Relaxed structures from a DFT study of the aqueous cleavage of the Si-O bond of Si(NHSiH3)(OSiH3)(OH)-OSiH3 (a cluster model of silicon oxynitride) by OH⁻; 3 further explicit waters

They can include metastable forms and fragments. Learned potentials proposed many of the starting structures.

The reactants' complex (18 H, 1 N, 7 O and 4 Si atoms, charge -1, singlet), relaxed in B3LYP-D4 in a continuum of water:
30
pbc="F F F"
O -0.74 -1.672 -0.5
Si 0.515 -0.715 -0.415
N 1.464 -0.665 -1.852
Si 3.126 -0.228 -2.015
O 0.045 0.856 -0.055
Si -0.052 2.252 -0.927
O 1.549 -1.082 0.819
Si 2.187 -0.511 2.217
O -1.924 -2.004 1.836
O -1.634 0.722 2.249
O -2.923 -0.625 -1.54
O -3.687 1.275 0.35
H -1.461 -1.939 0.943
H 1.004 -1.018 -2.691
H 3.348 0.474 -3.305
H 4.053 -1.393 -1.979
H 3.49 0.672 -0.893
H 1.299 2.707 -1.339
H -0.885 2.061 -2.141
H -0.673 3.275 -0.055
H 1.322 -0.882 3.364
H 3.525 -1.121 2.401
H 2.323 0.966 2.174
H -1.351 -2.566 2.379
H -1.758 -0.257 2.235
H -0.976 0.874 1.541
H -2.652 -0.187 -2.36
H -2.076 -1.025 -1.168
H -3.03 1.138 1.065
H -3.428 0.618 -0.338

The products' complex (18 H, 1 N, 7 O and 4 Si atoms, charge -1, singlet), relaxed in B3LYP-D4 in a continuum of water:
30
pbc="F F F"
O 0.881 -0.494 -0.831
Si -0.049 0.742 -1.325
N -1.611 0.545 -0.608
Si -2.459 -0.968 -0.436
O -0.123 0.662 -2.959
Si -1.013 0.18 -4.252
O 1.133 -0.931 1.684
Si 1.034 -2.444 2.237
O 0.55 2.227 -1.015
O -0.71 0.89 2.284
O 1.23 2.722 1.538
O 3.14 0.748 1.92
H 0.978 -0.677 0.172
H -2.227 1.356 -0.696
H -3.861 -0.666 -0.062
H -2.453 -1.761 -1.695
H -1.831 -1.802 0.617
H -0.605 0.99 -5.423
H -2.459 0.382 -3.987
H -0.766 -1.255 -4.535
H 0.851 -3.441 1.137
H 2.261 -2.861 2.984
H -0.115 -2.637 3.175
H 0.813 2.448 -0.077
H -0.033 0.164 2.141
H -1.188 0.905 1.432
H 2.007 2.126 1.664
H 0.488 2.196 1.923
H 3.715 0.606 1.153
H 2.419 0.049 1.839

An intermediate (18 H, 1 N, 7 O and 4 Si atoms, charge -1, singlet), relaxed in B3LYP-D4 in a continuum of water:
30
pbc="F F F"
O -0.333 -1.429 0.677
Si -0.543 0.264 0.653
N 0.338 1.267 -0.488
Si -0.407 1.953 -1.894
O -1.811 0.088 -0.567
Si -2.783 -1.026 -1.227
O 0.757 0.433 1.869
Si 0.818 1.199 3.307
O -1.631 0.943 1.757
O 2.269 -0.56 -1.72
O 0.719 -2.85 -1.405
O 3.167 -0.617 0.982
H 0.299 -1.694 1.361
H 1.124 1.789 -0.103
H -0.651 0.967 -2.976
H -1.665 2.704 -1.65
H 0.574 2.94 -2.435
H -3.789 -0.34 -2.082
H -2.049 -1.992 -2.091
H -3.519 -1.815 -0.2
H 0.471 2.643 3.208
H -0.062 0.581 4.334
H 2.217 1.107 3.806
H 1.786 -1.417 -1.743
H 0.261 -2.367 -0.672
H 1.599 0.065 -1.357
H 0.038 -2.97 -2.084
H -2.52 1.032 1.386
H 2.997 -0.658 0.017
H 2.329 -0.241 1.338
